Relaxed structures: PtPd5

Films of PtPd5 with (010) faces were cut to different thicknesses. Each has the bulk's composition, and bare surfaces. Indices refer to the conventional cell of the ordered crystal (C2/m). On the cubic axes of the simpler crystal in which Pd and Pt aren't told apart, (010) is of the type {110}. The in-plane lattice was held at the bulk's, and all atoms relaxed.

The (010) surface of PtPd5 (C2/m), 4.1 Å film, relaxed in r2SCAN:
6
Lattice="4.7864 -0.0016 0 -1.5999 4.5194 0 0 0 15.7542" pbc="T T F"
Pd 0 0 6.558
Pd 1.593 2.259 6.558
Pt 2.393 -0.001 7.877
Pd -0.8 2.26 7.877
Pd 0 0 9.196
Pd 1.593 2.259 9.196

The (010) surface of PtPd5 (C2/m), 4.1 Å film, relaxed in PBEsol:
6
Lattice="4.7485 0 0 -1.5857 4.4825 0 0 0 15.7542" pbc="T T F"
Pd 0 0 6.568
Pd 1.581 2.241 6.568
Pt 2.374 0 7.877
Pd -0.793 2.241 7.877
Pd 0 0 9.186
Pd 1.581 2.241 9.186

The (010) surface of PtPd5 (C2/m), 8.2 Å film, relaxed in r2SCAN:
12
Lattice="4.7864 -0.0016 0 -1.5999 4.5194 0 0 0 19.8715" pbc="T T F"
Pd 0 0 6.554
Pd 1.593 2.259 6.585
Pt 2.393 -0.001 7.787
Pd -0.8 2.26 7.825
Pd 0 0 9.239
Pd 1.593 2.259 9.275
Pd 2.393 -0.001 10.597
Pd -0.8 2.26 10.633
Pd 0 0 12.047
Pt 1.593 2.259 12.085
Pd 2.393 -0.001 13.286
Pd -0.8 2.26 13.318

The (010) surface of PtPd5 (C2/m), 8.2 Å film, relaxed in PBEsol:
12
Lattice="4.7485 0 0 -1.5857 4.4825 0 0 0 19.8715" pbc="T T F"
Pd 0 0 6.579
Pd 1.581 2.241 6.606
Pt 2.374 0 7.811
Pd -0.793 2.241 7.841
Pd 0 0 9.248
Pd 1.581 2.241 9.278
Pd 2.374 0 10.594
Pd -0.793 2.241 10.624
Pd 0 0 12.03
Pt 1.581 2.241 12.061
Pd 2.374 0 13.266
Pd -0.793 2.241 13.293

The (010) surface of PtPd5 (C2/m), 12.4 Å film, relaxed in r2SCAN:
18
Lattice="4.7864 -0.0016 0 -1.5999 4.5194 0 0 0 23.9889" pbc="T T F"
Pd 0 0 6.545
Pd 1.593 2.259 6.581
Pt 2.393 -0.001 7.765
Pd -0.8 2.26 7.81
Pd 0 0 9.228
Pd 1.593 2.259 9.263
Pd 2.393 -0.001 10.606
Pd -0.8 2.26 10.625
Pd 0 0 11.994
Pt 1.593 2.259 11.994
Pd 2.393 -0.001 13.383
Pd -0.8 2.26 13.363
Pd 1.593 2.259 14.726
Pd 0 0 14.761
Pt 2.393 -0.001 16.224
Pd -0.8 2.26 16.178
Pd 0 0 17.444
Pd 1.593 2.259 17.408

The (010) surface of PtPd5 (C2/m), 12.4 Å film, relaxed in PBEsol:
18
Lattice="4.7485 0 0 -1.5857 4.4825 0 0 0 23.9889" pbc="T T F"
Pd 0 0 6.587
Pd 1.581 2.241 6.612
Pt 2.374 0 7.807
Pd -0.793 2.241 7.841
Pd 0 0 9.252
Pd 1.581 2.241 9.279
Pd 2.374 0 10.615
Pd -0.793 2.241 10.632
Pd 0 0 11.994
Pt 1.581 2.241 11.994
Pd 2.374 0 13.373
Pd -0.793 2.241 13.357
Pd 0 0 14.736
Pd 1.581 2.241 14.71
Pd -0.793 2.241 16.147
Pt 2.374 0 16.182
Pd 0 0 17.402
Pd 1.581 2.241 17.376

The (010) surface of PtPd5 (C2/m), 16.5 Å film, relaxed in r2SCAN:
24
Lattice="4.7864 -0.0016 0 -1.5999 4.5194 0 0 0 28.1063" pbc="T T F"
Pd 0 0 6.531
Pd 1.593 2.259 6.565
Pt 2.393 -0.001 7.754
Pd -0.8 2.26 7.797
Pd 0 0 9.212
Pd 1.593 2.259 9.246
Pd 2.393 -0.001 10.595
Pd -0.8 2.26 10.609
Pd 0 0 11.976
Pt 1.593 2.259 11.978
Pd 2.393 -0.001 13.371
Pd -0.8 2.26 13.351
Pd 1.593 2.259 14.736
Pd 0 0 14.755
Pt 2.393 -0.001 16.128
Pd -0.8 2.26 16.13
Pd 0 0 17.497
Pd 1.593 2.259 17.511
Pd 2.393 -0.001 18.861
Pd -0.8 2.26 18.894
Pd 0 0 20.309
Pt 1.593 2.259 20.353
Pd 2.393 -0.001 21.541
Pd -0.8 2.26 21.576

The (010) surface of PtPd5 (C2/m), 16.5 Å film, relaxed in PBEsol:
24
Lattice="4.7485 0 0 -1.5857 4.4825 0 0 0 28.1063" pbc="T T F"
Pd 0 0 6.587
Pd 1.581 2.241 6.612
Pt 2.374 0 7.811
Pd -0.793 2.241 7.845
Pd 0 0 9.252
Pd 1.581 2.241 9.277
Pd 2.374 0 10.62
Pd -0.793 2.241 10.633
Pd 0 0 11.993
Pt 1.581 2.241 11.994
Pd 2.374 0 13.373
Pd -0.793 2.241 13.358
Pd 0 0 14.748
Pd 1.581 2.241 14.733
Pt 2.374 0 16.112
Pd -0.793 2.241 16.114
Pd 0 0 17.473
Pd 1.581 2.241 17.486
Pd 2.374 0 18.829
Pd -0.793 2.241 18.854
Pd 0 0 20.262
Pt 1.581 2.241 20.295
Pd 2.374 0 21.494
Pd -0.793 2.241 21.519
